Relaxed surfaces of Cu15Si4 (I-43d)

Miller indices refer to the conventional cell with roughly a = 9.7 Å. A slab's termination, or an adsorbate's site, needn't be the most stable one. Unless it was free, the lattice is the bulk crystal's, which may come from another functional.

A (111) slab with NH3 added as an adsorbate (Cu90H3NSi24), relaxed in r2SCAN with the first 66 atoms held:
118
Lattice="13.5942 0 0 6.7971 11.7729 0 0 0 22.1255" pbc="T T F"
Cu 9.112 2.109 5.974
Cu 4.067 2.827 5.974
Cu 7.212 6.837 5.974
Cu 6.627 2.513 6.122
Cu 8.104 4.482 6.122
Cu 5.66 4.777 6.122
Cu 5.013 0.494 6.257
Cu 10.66 4.094 6.257
Cu 4.719 7.184 6.257
Si 7.451 0.291 6.358
Si 3.323 5.174 6.358
Si 9.617 6.308 6.358
Cu 12.03 6.032 6.687
Cu 15.949 7.402 6.687
Cu 12.803 10.111 6.687
Si 13.594 7.849 6.832
Cu 14.411 5.425 6.851
Cu 11.086 8.353 6.851
Cu 15.285 9.768 6.851
Cu 13.043 3.258 7.162
Cu 17.846 9.666 7.162
Cu 9.894 10.621 7.162
Cu 9.709 0.068 7.421
Cu 2.001 3.331 7.421
Cu 8.681 8.374 7.421
Cu 12.242 0.396 7.526
Cu 1.019 0.973 7.526
Cu 7.13 10.404 7.526
Si 3.351 1.262 7.707
Si 10.826 2.271 7.707
Si 6.214 8.24 7.707
Cu 8.328 2 8.194
Cu 4.365 3.561 8.194
Si 6.797 3.924 8.215
Cu 7.698 6.212 8.194
Cu 5.947 1.472 8.256
Cu 9.346 4.415 8.256
Cu 5.098 5.886 8.256
Cu 16.151 5.793 8.595
Cu 10.536 6.662 8.595
Cu 14.096 11.091 8.595
Cu 11.724 4.425 8.887
Cu 13.254 6.465 8.874
Cu 17.494 7.941 8.887
Cu 14.963 8.246 8.874
Cu 12.566 8.835 8.874
Cu 11.564 11.18 8.887
Si 14.194 4.271 9.194
Si 10.196 9.118 9.194
Si 16.393 10.157 9.194
Cu 12.753 2.251 9.442
Cu 18.863 9.919 9.442
Cu 9.167 11.376 9.442
Si 0 0 9.602
Cu 11.045 0.491 9.643
Cu 1.699 1.962 9.643
Cu 7.647 9.32 9.643
Cu 4.24 1.869 9.982
Cu 9.856 2.738 9.982
Cu 6.296 7.167 9.982
Cu 8.667 0.501 10.275
Cu 7.137 2.54 10.261
Cu 2.897 4.017 10.275
Cu 5.429 4.322 10.261
Cu 7.826 4.911 10.261
Cu 8.827 7.256 10.275
Si 6.2 0.346 10.698
Si 10.198 5.19 10.7
Si 4.002 6.236 10.696
Cu 15.149 6.054 10.811
Cu 11.264 7.399 10.811
Cu 14.384 10.094 10.818
Cu 12.782 5.324 10.968
Si 13.595 7.848 11.049
Cu 16.19 8.399 10.965
Cu 11.83 9.813 10.968
Cu 14.053 3.172 11.326
Cu 9.333 9.786 11.315
Cu 17.388 10.587 11.309
Cu 1.351 0.446 11.583
Cu 12.517 0.95 11.571
Cu 3.968 0.128 11.739
Cu 11.499 3.367 11.748
Cu 6.463 10.34 11.674
Cu 4.937 8.291 11.752
Si 7.389 8.081 12.122
Si 10.108 1.342 12.175
Cu 5.318 2.136 12.194
Si 2.918 2.351 12.161
Cu 9.088 3.534 12.198
Cu 5.991 6.109 12.192
Cu 7.67 1.491 12.435
Si 6.798 3.929 12.383
Cu 4.26 4.394 12.441
Cu 8.472 5.896 12.436
Cu 11.235 5.817 12.834
Cu 16.545 6.821 12.831
Cu 13.02 10.913 12.836
Cu 15.453 4.498 12.852
Cu 9.766 7.921 12.854
Cu 15.578 11.138 12.868
Cu 13.865 6.42 13.017
Cu 12.224 8.329 13.02
Cu 14.691 8.797 13.016
Si 13.101 4.212 13.349
Si 16.982 9.238 13.324
Si 10.704 10.098 13.35
Cu 14.534 2.202 13.51
Cu 8.253 9.884 13.481
Cu 18.077 11.43 13.472
Si 0.019 0.009 13.739
Cu 2.505 0.276 13.701
Cu 12.124 2.01 13.698
Cu 5.818 9.38 13.87
H 6.39 7.349 15.318
N 6.036 8.266 15.574
H 5.148 8.13 16.042
H 6.684 8.666 16.243
